Relaxed point defects in Cs2BaNb2O7 (C2/m)

Each is one defect in a periodic cell, named by the atoms that it adds and removes. Nearby atoms may have rearranged, and its site needn't be the most stable one. Unless it was free, the lattice is the bulk crystal's, which may come from another functional.

One O vacancy (Ba8Cs16Nb16O55, charge +2), loosely relaxed in r2SCAN:
95
Lattice="11.5879 0 -0.0154 -2.8204 0 11.967 5.7939 -11.5627 -0.0077" pbc="T T T"
Ba 8.689 -8.61 0.023
Ba 5.789 -5.784 -0.008
Ba 11.583 -5.782 -0.016
Ba 2.895 -2.954 0.03
O 2.886 -0.005 0.01
Ba 5.856 -0.002 0.027
Ba 11.521 0.001 0.008
O 7.227 -10.158 2.025
O 10.088 -10.144 2.01
O 13.004 -10.134 1.986
O 15.918 -10.132 1.98
O 4.328 -7.257 1.976
O 7.225 -7.234 1.99
O 10.109 -7.228 1.987
O 13.006 -7.25 1.955
O 4.321 -4.356 1.991
O 13.009 -4.351 1.981
O 7.205 -4.335 1.968
O 10.128 -4.326 1.964
O 7.217 -1.451 1.992
O 10.117 -1.453 1.989
O 1.44 -1.429 2.028
O 4.286 -1.442 2.022
Nb 11.654 -8.664 2.149
Nb 8.768 -5.753 2.146
Nb 14.551 -11.552 2.153
Nb 5.87 -8.661 2.16
Nb 2.972 -5.789 2.153
Nb 5.862 -2.88 2.157
Nb 11.666 -2.88 2.153
Nb 8.755 -11.555 2.311
O 5.804 -8.687 4.008
O 11.581 -8.679 3.994
O 2.894 -5.815 4
O 8.69 -5.753 3.993
O 5.785 -2.891 4.003
O 11.599 -2.882 4.001
O 8.704 -0.003 4.012
O 2.909 -0.001 4.145
Cs 5.791 -11.561 4.537
Cs 11.66 -11.561 4.605
Cs 14.516 -8.678 4.584
Cs 8.725 -8.622 4.602
Cs 5.825 -5.784 4.578
Cs 11.618 -5.778 4.57
Cs 2.929 -2.938 4.61
Cs 8.724 -2.884 4.593
Cs 11.634 -8.659 7.343
Cs 8.731 -5.775 7.348
Cs 5.842 -8.673 7.41
Cs 2.938 -5.795 7.354
Cs 0.047 -2.893 7.42
Cs 5.84 -2.913 7.351
Cs 2.955 -0.002 7.406
Cs 8.734 -0.003 7.432
O 2.999 -8.686 7.941
O 8.752 -8.688 7.926
O 5.868 -5.806 7.935
O 11.662 -5.761 7.928
O 2.958 -2.879 7.935
O 8.788 -2.88 7.93
O 5.87 -0.002 7.92
O 4.524 -10.158 9.833
O 7.301 -10.172 9.83
Nb 2.877 -8.669 9.797
Nb 8.713 -8.661 9.782
Nb 5.784 -5.802 9.792
Nb 11.578 -5.779 9.786
Nb 2.915 -2.919 9.791
Nb 8.673 -2.911 9.786
O -1.275 -1.391 9.824
O 1.518 -1.384 9.845
Nb 5.79 -0.012 9.784
O 10.239 -10.112 9.927
O 13.146 -10.122 9.925
O 1.555 -7.228 9.943
O 4.446 -7.225 9.948
O 7.337 -7.234 9.935
O 10.219 -7.234 9.933
O 1.532 -4.318 9.945
O 4.436 -4.32 9.941
O 7.34 -4.323 9.938
O 10.247 -4.325 9.936
O 4.435 -1.436 9.936
O 7.361 -1.425 9.93
Nb 0.047 -0.004 10.14
O 3.028 -8.722 11.93
O 8.716 -8.731 11.924
Ba 11.661 -8.681 11.945
O 5.872 -5.779 11.94
O 11.664 -5.79 11.93
O 2.925 -2.843 11.932
O 8.822 -2.842 11.919
O 5.87 -0.003 11.944
Ba 5.865 -2.884 11.953

One Nb vacancy (Ba8Cs16Nb15O56, charge -5), loosely relaxed in r2SCAN:
95
Lattice="11.5879 0 -0.0154 -2.8204 0 11.967 5.7939 -11.5627 -0.0077" pbc="T T T"
O 5.73 -8.628 0.04
O 11.612 -8.622 0.04
O 8.673 -5.848 0.042
O 11.526 -2.939 0.033
O 8.641 -0.004 -0.002
O 2.875 -5.724 0.051
O 5.819 -2.947 0.05
O 2.835 -0.011 0.26
O 13.006 -10.122 1.976
O 15.9 -10.115 1.967
O 10.114 -7.272 2.035
O 4.298 -7.203 2.015
O 7.211 -7.221 2.007
O 13.028 -7.222 2.037
O 7.226 -4.367 2.047
O 10.102 -4.383 2.004
O 12.993 -4.365 2.006
O 4.331 -4.316 2.04
O 7.225 -1.467 1.986
O 10.095 -1.468 1.981
Nb 14.566 -11.551 2.085
O 7.23 -10.08 2.057
O 10.166 -10.119 2.052
Nb 5.894 -8.66 2.128
Nb 8.776 -5.799 2.145
Nb 11.685 -2.886 2.12
O 1.445 -1.505 2.065
O 4.363 -1.468 2.063
Nb 8.842 -11.55 2.177
Nb 11.686 -8.655 2.152
Nb 2.988 -5.741 2.154
Nb 5.891 -2.881 2.159
O 11.612 -8.673 4.04
O 5.75 -8.596 3.998
O 2.894 -5.755 4.043
O 8.689 -5.816 4.036
O 11.542 -2.972 3.99
O 5.819 -2.898 4.047
O 8.613 -0.001 3.959
O 2.921 -0.007 4.096
Cs 0.015 0 4.347
Cs 11.618 -11.56 4.636
Cs 8.672 -8.727 4.627
Cs 14.56 -8.707 4.597
Cs 5.831 -5.781 4.6
Cs 11.623 -5.778 4.592
Cs 2.877 -2.833 4.635
Cs 8.765 -2.848 4.604
O 0.049 -0.002 6.954
Cs 8.752 -5.779 7.347
Cs 11.645 -8.708 7.351
Cs 2.957 -5.785 7.351
Cs 5.848 -2.853 7.355
Cs 5.853 -8.935 7.52
Cs 0.058 -2.63 7.528
Cs 2.686 -0.002 7.518
Cs 9.01 0 7.515
O 2.876 -8.599 7.892
O 8.833 -8.596 7.883
O 5.857 -5.784 7.904
O 11.652 -5.779 7.896
O 3.037 -2.97 7.893
O 8.668 -2.965 7.884
O 5.862 -0.001 7.917
Nb 2.968 -8.673 9.764
Nb 8.755 -8.667 9.755
Nb 5.861 -5.779 9.77
Nb 11.655 -5.782 9.763
Nb 2.96 -2.894 9.764
Nb 8.761 -2.886 9.755
Nb 5.859 0.001 9.774
O 10.263 -10.097 9.944
O 7.345 -7.192 9.948
O 10.179 -4.377 9.947
O 13.068 -10.103 9.955
O 4.271 -9.963 9.967
O 7.48 -9.982 9.97
O 1.469 -7.175 10.01
O 4.384 -7.187 9.957
O 10.267 -7.189 9.996
O 1.551 -4.372 9.962
O 4.476 -4.374 10.006
O 7.265 -4.391 10.003
O -1.522 -1.6 9.973
O 1.686 -1.579 9.979
O 4.469 -1.468 9.953
O 7.275 -1.461 9.961
Ba 3.132 -11.56 11.833
Ba 8.685 -11.558 11.827
Ba 5.897 -8.795 11.831
Ba 0.1 -2.761 11.84
Ba 11.678 -8.653 11.931
Ba 2.992 -5.777 11.947
Ba 8.786 -5.783 11.939
Ba 5.886 -2.904 11.94

One interstitial O atom (Ba8Cs16Nb16O57, charge -2), loosely relaxed in r2SCAN:
97
Lattice="11.5879 0 -0.0154 -2.8204 0 11.967 5.7939 -11.5627 -0.0077" pbc="T T T"
Ba 8.673 -8.674 0.048
Ba 11.608 -5.794 0.049
Ba 8.696 -2.896 0.047
Ba 5.79 -11.556 0.063
O 5.676 -8.605 0.062
O 2.96 -5.893 0.066
Ba 2.899 -2.901 0.062
Ba 5.788 -0.008 0.05
O 15.984 -10.288 1.986
O 7.246 -10.153 2.014
O 10.103 -10.129 1.986
O 12.999 -10.128 1.986
O 7.381 -7.319 2.013
O 10.127 -7.24 1.969
O 12.874 -7.166 2.007
O 7.255 -4.353 1.992
O 10.149 -4.357 1.985
O 13.011 -4.333 2.007
O 4.262 -4.194 2.006
O 1.433 -1.462 1.993
O 7.229 -1.461 1.976
O 10.077 -1.497 1.991
O 4.385 -1.423 1.993
Nb 8.622 -11.495 2.171
Nb 11.621 -8.652 2.17
Nb 5.529 -8.445 2.173
O 3.543 -8.026 2.207
O 5.13 -6.451 2.207
Nb 3.141 -6.031 2.176
Nb 8.636 -5.833 2.175
Nb 11.638 -2.988 2.169
Nb 5.734 -2.892 2.179
Nb 8.729 -0.029 2.174
O 11.545 -8.697 4.033
O 5.731 -8.647 4.019
O 2.943 -5.844 4.024
O 8.718 -5.789 4.036
O 5.809 -2.9 4.041
O 11.576 -2.886 4.032
O 2.888 -0.043 4.042
O 8.657 -0.025 4.037
Cs 5.785 -11.536 4.511
Cs 8.627 -8.682 4.513
Cs 11.644 -5.805 4.512
Cs 2.895 -2.951 4.52
Cs 8.704 -2.908 4.528
Cs 5.772 -0.016 4.535
Cs 14.419 -8.752 4.731
Cs 5.86 -5.736 4.748
Cs 0.067 -2.872 7.349
Cs 2.952 -0.002 7.349
Cs 5.856 -8.687 7.375
Cs 11.613 -8.676 7.377
Cs 2.962 -5.774 7.385
Cs 8.783 -5.786 7.357
Cs 5.87 -2.876 7.381
Cs 8.753 -0.041 7.377
O 8.711 -8.688 7.92
O 5.843 -5.82 7.935
O 11.635 -5.793 7.934
O 2.917 -2.914 7.925
O 8.758 -2.945 7.948
O 5.844 -0.02 7.92
O 2.931 -8.706 7.954
O 0.007 -0.003 7.959
Nb 11.701 -11.55 9.787
Nb 5.916 -11.542 9.824
Nb 8.783 -8.651 9.793
Nb 3.01 -8.648 9.81
Nb 11.701 -5.757 9.791
Nb 5.944 -5.745 9.807
Nb 8.817 -2.854 9.821
Nb 3.024 -2.848 9.797
O 10.149 -10.171 9.885
O 13.072 -10.163 9.935
O 7.264 -10.144 9.93
O 1.467 -7.271 9.919
O 4.369 -7.268 9.945
O 7.266 -7.272 9.929
O 10.165 -7.257 9.931
O 7.304 -4.383 9.927
O 4.405 -4.345 9.886
O -1.411 -1.479 9.946
O 1.475 -1.472 9.93
O 4.38 -1.471 9.905
O 7.273 -1.499 9.918
O 4.349 -10.14 9.998
O 1.482 -4.377 9.951
O 10.196 -4.389 9.99
Ba 11.584 -8.758 11.854
O 8.724 -8.713 11.91
O 5.85 -5.794 11.911
Ba 3.043 -5.709 11.868
O 2.961 -2.911 11.904
O 8.733 -2.902 11.923
O 0.047 -0.041 11.933
O 5.817 -0.034 11.904

One interstitial Cs atom (Ba8Cs17Nb16O56, charge +1), relaxed in r2SCAN:
97
Lattice="11.5879 0 -0.0154 -2.8204 0 11.967 5.7939 -11.5627 -0.0077" pbc="T T T"
Ba 14.503 -8.665 -0.004
O 8.66 -5.786 -0.005
Ba 8.675 -2.882 0.015
O 8.691 -0.01 0.017
O 10.123 -10.119 1.885
O 13.015 -4.364 1.889
O 7.216 -10.147 1.994
O 13.006 -10.112 2.001
O 15.917 -10.119 1.967
O 4.305 -7.227 2.014
O 7.209 -7.238 2.015
O 10.076 -7.242 1.962
O 12.979 -7.219 1.969
O 7.215 -4.352 1.998
O 10.118 -4.359 1.958
O 4.341 -4.315 1.96
O 1.463 -1.5 1.972
O 4.35 -1.458 1.954
O 10.134 -1.45 2.012
O 7.244 -1.447 2.015
Nb 11.614 -8.661 2.094
Nb 2.991 -5.713 2.09
Nb 5.89 -2.871 2.146
Nb 11.667 -2.947 2.087
Nb 3.027 0 2.081
Nb 14.575 -11.544 2.158
Nb 5.867 -8.677 2.151
Nb 8.746 -5.78 2.154
O 8.841 -11.548 3.937
O 14.51 -11.54 4.018
O 5.764 -8.696 4.009
O 11.461 -8.685 3.953
O 8.69 -5.777 4.01
O 2.876 -5.643 3.954
O 11.613 -3.019 3.95
O 5.797 -2.893 4.003
Cs 14.176 -8.313 4.247
Cs 0.397 -0.343 4.254
Cs 11.659 -11.548 4.59
Cs 8.679 -8.683 4.593
Cs 5.814 -5.788 4.571
Cs 11.57 -5.774 4.596
Cs 2.99 -2.896 4.607
Cs 8.738 -2.876 4.575
Cs 4.382 -10.136 5.97
Cs 8.696 -11.554 7.344
Cs 11.676 -8.69 7.339
Cs 8.782 -5.782 7.335
Cs 5.779 -2.904 7.34
Cs 2.952 -5.793 7.374
Cs 0.03 -2.881 7.369
Cs 6.181 -8.323 7.686
Cs 8.371 -0.346 7.689
O 5.844 -11.538 7.913
O 3.009 -8.697 7.938
O 11.665 -5.774 7.921
O 2.972 -2.893 7.943
O 11.516 -11.548 7.993
O 8.899 -8.683 7.978
O 5.889 -5.648 7.988
O 8.742 -3.018 7.978
Nb 5.773 -11.561 9.772
Nb 2.896 -8.691 9.795
Nb 8.738 -8.684 9.837
Nb 11.604 -5.799 9.778
Nb 8.689 -2.967 9.842
Nb 2.872 -2.89 9.8
O 7.345 -10.098 9.931
O 13.136 -10.129 9.938
O 1.568 -7.223 9.926
O 4.454 -7.212 9.936
Nb 5.775 -5.732 9.853
O -1.377 -1.434 9.936
O 1.533 -1.434 9.928
Nb 5.74 -0.025 9.865
O 4.453 -10.105 9.964
O 10.244 -10.102 10.043
O 7.38 -7.203 9.956
O 10.27 -7.222 9.972
O 1.542 -4.335 9.952
O 4.436 -4.302 9.983
O 7.331 -4.348 10.038
O 10.244 -4.341 9.97
O 7.305 -1.481 9.972
O 4.405 -1.441 9.998
Ba 5.85 -8.66 11.935
O 8.767 -8.657 11.948
O 0.112 -5.786 11.949
Ba 8.764 -5.816 11.948
Ba 0.091 -2.878 11.931
O 8.765 -2.893 11.947
O 0.079 -0.015 11.93
Ba 8.765 -0.009 11.949
O 2.975 -8.668 11.957
Ba 2.974 -5.784 11.956
O 2.975 -2.883 11.957
Ba 2.973 -0.009 11.957

One interstitial Ba atom (Ba9Cs16Nb16O56, charge +2), loosely relaxed in r2SCAN:
97
Lattice="11.5879 0 -0.0154 -2.8204 0 11.967 5.7939 -11.5627 -0.0077" pbc="T T T"
O 14.465 -11.556 0.022
O 5.778 -8.637 -0.009
O 8.61 -5.793 -0.009
Ba 8.69 -2.892 0.005
O 13.015 -4.352 1.844
O 10.112 -10.121 1.856
O 15.909 -10.113 1.906
O 10.117 -4.356 1.928
O 4.346 -4.314 1.934
O 4.34 -1.448 1.942
O 7.196 -10.138 1.994
O 12.998 -10.11 2.004
O 4.296 -7.227 2.028
O 10.06 -7.235 1.957
O 12.976 -7.225 1.96
O 7.207 -4.335 1.97
O 1.457 -1.483 1.966
O 10.115 -1.429 2.039
Nb 5.858 -8.7 2.149
Nb 11.618 -8.673 2.077
O 7.177 -7.253 2.077
Nb 8.759 -5.783 2.141
Nb 3.005 -5.718 2.067
Nb 11.681 -2.957 2.063
Nb 5.9 -2.878 2.136
O 7.254 -1.423 2.064
Nb 3.03 -0.013 2.07
Nb 14.587 -11.542 2.155
O 8.827 -11.533 3.919
O 11.446 -8.682 3.933
O 2.855 -5.627 3.926
O 11.61 -3.016 3.924
O 8.677 -5.743 3.994
O 5.783 -2.899 3.988
O 14.626 -11.395 4.068
O 5.642 -8.819 4.05
Cs 14.143 -8.28 4.245
Cs 0.395 -0.359 4.264
Cs 5.813 -5.801 4.545
Cs 11.664 -11.552 4.562
Cs 8.677 -8.67 4.559
Cs 11.556 -5.763 4.587
Cs 2.993 -2.9 4.602
Cs 8.736 -2.861 4.552
Ba 4.364 -10.109 5.954
Cs 11.697 -8.697 7.332
Cs 8.805 -5.785 7.317
Cs 5.787 -2.925 7.323
Cs 2.97 -5.821 7.369
Cs 0.054 -2.887 7.37
Cs 2.908 -0.013 7.352
Cs 6.242 -8.333 7.646
Cs 8.383 -0.389 7.657
O 5.691 -11.386 7.845
O 3.102 -8.804 7.855
O 11.651 -5.74 7.914
O 2.962 -2.89 7.932
O 11.519 -11.52 7.989
O 8.911 -8.666 7.964
O 5.864 -5.65 7.984
O 8.715 -3.024 7.97
Nb 2.983 -8.771 9.763
Nb 8.81 -8.753 9.823
Nb 11.685 -5.879 9.763
Nb 5.855 -5.809 9.842
Nb 2.956 -2.975 9.787
Nb 8.764 -3.038 9.832
O 1.477 -1.384 9.832
Nb 0.036 -0.059 9.752
O 7.333 -10.077 9.885
O 13.141 -10.098 9.913
O 1.566 -7.213 9.857
O 4.431 -7.207 9.899
O 7.333 -7.169 9.932
O -1.395 -1.415 9.883
O 7.263 -1.431 9.946
Nb 5.795 -0.095 9.851
O 4.426 -10.073 9.998
O 10.232 -10.084 10.043
O 10.257 -7.207 9.955
O 1.528 -4.314 9.953
O 4.412 -4.283 9.974
O 7.31 -4.326 10.047
O 10.22 -4.323 9.98
O 4.379 -1.419 9.977
O 5.846 -11.56 11.868
Ba 5.86 -8.679 11.924
Ba 11.707 -8.682 11.946
O 8.733 -8.631 11.929
O 0.109 -5.791 11.928
Ba 2.996 -5.815 11.944
Ba 8.785 -5.839 11.933
Ba 0.118 -2.886 11.908
O 2.951 -2.82 11.942
O 8.729 -2.83 11.932
Ba 2.985 -0.023 11.944
Ba 8.776 -0.021 11.931

Nb in place of one Cs atom (Ba8Cs15Nb17O56, charge +4), loosely relaxed in r2SCAN:
96
Lattice="11.5879 0 -0.0154 -2.8204 0 11.967 5.7939 -11.5627 -0.0077" pbc="T T T"
Ba 8.726 -8.654 -0.01
Ba 11.595 -5.804 -0.005
Ba 5.789 -5.743 -0.002
Ba 2.912 -2.903 -0.004
Ba 5.81 -0.004 -0.003
O 14.439 -11.525 0.064
O 11.607 -8.758 0.116
O 5.779 -8.592 0.079
O 2.902 -5.791 0.12
O 8.68 -5.781 0.109
O 11.637 -2.951 0.06
O 5.791 -2.816 0.119
O 2.974 -0.007 0.086
O 16.202 -10.398 1.789
O 7.168 -10.181 1.829
O 10.034 -1.566 1.756
O 1.163 -1.18 1.797
Nb 8.756 -11.543 2.032
Nb 5.821 -8.62 2.015
Nb 11.553 -2.847 2.029
Nb 8.704 -0.041 2.034
O 10.135 -7.246 2.067
O 13.003 -7.201 2.067
O 4.365 -4.381 2.078
O 7.224 -4.343 2.083
O 10.089 -10.166 2.192
O 13.161 -10.129 2.194
Nb 11.672 -8.607 2.219
O 4.321 -7.366 2.187
O 7.219 -7.298 2.175
Nb 8.782 -5.79 2.215
Nb 2.91 -5.709 2.229
O 10.176 -4.329 2.168
O 13.035 -4.232 2.183
Nb 5.862 -2.958 2.23
O 4.175 -1.476 2.206
O 7.247 -1.399 2.188
Nb 5.877 -11.466 3.265
O 11.59 -1.946 3.838
O 9.655 -0.018 3.84
O 7.799 -11.546 3.899
O 5.818 -9.566 3.913
O 11.6 -8.677 4.069
O 2.908 -5.799 4.073
O 8.689 -5.788 4.061
O 5.782 -2.89 4.079
Cs 8.661 -8.734 4.583
Cs 14.589 -8.745 4.594
Cs 5.817 -5.825 4.617
Cs 11.619 -5.742 4.628
Cs 2.831 -2.81 4.61
Cs 8.789 -2.832 4.597
Cs 5.822 -0.004 4.574
Cs 5.857 -8.734 7.285
Cs 11.62 -8.656 7.327
Cs 2.944 -5.753 7.343
Cs 8.735 -5.814 7.336
Cs 5.823 -2.926 7.338
Cs 0.048 -2.838 7.306
Cs 2.883 0.001 7.281
Cs 8.812 -0.011 7.271
O 5.877 -11.554 7.943
O 2.979 -8.646 7.912
O 8.764 -2.918 7.919
O 5.856 -0.005 7.894
O 8.753 -8.68 7.972
O 5.869 -5.818 7.975
O 11.659 -5.761 7.967
O 2.95 -2.872 7.973
Nb 2.917 -8.662 9.729
Nb 8.708 -2.931 9.741
Nb 5.793 -0.013 9.715
Nb 8.708 -8.693 9.799
Nb 5.807 -5.814 9.802
Nb 11.603 -5.792 9.796
Nb 2.906 -2.899 9.801
Nb 0.041 -0.015 9.763
O 13.118 -10.077 9.92
O 7.329 -1.462 9.942
O 4.455 -10.091 9.968
O 7.339 -10.117 9.992
O 10.247 -10.121 9.958
O 1.565 -7.202 9.985
O 4.44 -7.23 10.006
O 7.352 -7.225 10.025
O 10.24 -7.228 10.006
O 1.538 -4.309 10.028
O 4.427 -4.339 9.985
O 7.342 -4.34 9.987
O 10.235 -4.333 9.988
O -1.327 -1.456 9.957
O 1.552 -1.416 9.991
O 4.45 -1.429 9.976
Ba 8.753 0 11.7
Ba 11.642 -8.651 11.939
Ba 5.82 -2.939 11.908

Nb in place of one Ba atom (Ba7Cs16Nb17O56, charge +3), relaxed in r2SCAN:
96
Lattice="11.5879 0 -0.0154 -2.8204 0 11.967 5.7939 -11.5627 -0.0077" pbc="T T T"
O 16.164 -10.326 1.478
O 7.064 -10.202 1.831
O 10.046 -10.144 1.87
O 4.343 -4.376 1.947
O 4.248 -1.403 1.898
O 13.06 -10.105 1.964
O 4.318 -7.372 1.975
O 10.109 -7.232 2
O 13.009 -7.244 2.019
O 10.116 -4.376 1.951
O 13.046 -4.38 1.989
O 7.194 -4.339 2.008
O 10.081 -1.544 1.959
O 7.244 -1.447 2.045
Nb 8.826 -0.041 2.027
Nb 11.705 -8.677 2.131
O 7.195 -7.299 2.106
Nb 2.908 -5.692 2.147
Nb 5.896 -2.902 2.128
Nb 11.643 -2.811 2.104
O 1.434 -1.485 2.079
Nb 8.749 -11.56 2.183
Nb 8.819 -5.766 2.161
Nb 5.796 -8.569 2.295
O 14.648 -11.402 3.858
O 8.679 -11.482 4.003
O 11.52 -8.741 3.969
O 2.967 -5.808 3.989
O 8.689 -5.747 4.005
O 11.547 -2.96 3.952
O 5.695 -2.856 3.967
O 5.725 -8.792 4.098
Cs 5.932 -0.01 4.543
Cs 8.732 -8.614 4.624
Cs 11.64 -5.789 4.57
Cs 5.84 -5.706 4.633
Cs 2.882 -2.876 4.606
Cs 8.708 -2.852 4.553
Cs 14.419 -8.632 4.652
Cs 0.05 -0.087 4.675
Cs 5.884 -8.614 7.311
Cs 11.553 -8.633 7.259
Cs 8.79 -5.784 7.341
Cs 2.984 -5.708 7.316
Cs 0.028 -2.904 7.348
Cs 8.78 -0.091 7.276
Cs 5.855 -2.826 7.368
Cs 3.085 -0.01 7.376
O 2.87 -8.796 7.841
O 5.836 -11.491 7.927
O 11.714 -5.818 7.949
O 5.847 -5.734 7.924
O 8.684 -8.743 7.956
O 8.702 -2.96 7.972
O 2.857 -2.857 7.977
O 11.816 -11.39 8.066
Nb 2.961 -8.568 9.642
Nb 8.877 -8.675 9.793
O 4.354 -7.295 9.818
Nb 5.988 -5.76 9.768
Nb 11.667 -5.695 9.792
Nb 3.062 -2.902 9.814
Nb 8.814 -2.815 9.819
Nb 0.13 -0.001 9.754
O 7.274 -7.233 9.924
O 10.176 -7.245 9.903
O 10.218 -4.376 9.932
O 4.366 -4.335 9.932
O -1.404 -1.483 9.871
O 4.416 -1.444 9.888
Nb 5.986 -0.053 9.909
O 10.234 -10.101 9.961
O 1.482 -7.375 9.973
O 1.515 -4.38 9.994
O 7.289 -4.379 9.98
O 7.246 -1.548 9.966
O 1.42 -1.411 10.046
O 4.246 -10.19 10.095
O 7.219 -10.153 10.056
O 13.353 -10.345 10.455
O 5.201 -11.479 11.941
Nb 3.384 -10.631 11.942
O 8.756 -8.655 11.946
Ba 11.635 -8.648 11.944
Ba 6.029 -8.539 11.946
O 11.662 -5.862 11.941
O 5.756 -5.83 11.948
Ba 8.804 -5.776 11.946
O 8.79 -2.984 11.946
O 3.249 -8.742 11.951
Ba 3.001 -5.764 11.955
Ba 0.061 -2.886 11.96
O 2.948 -2.86 11.953
Ba 5.907 -2.946 11.952
O 5.663 -0.093 11.952
Ba 3.013 0 11.955
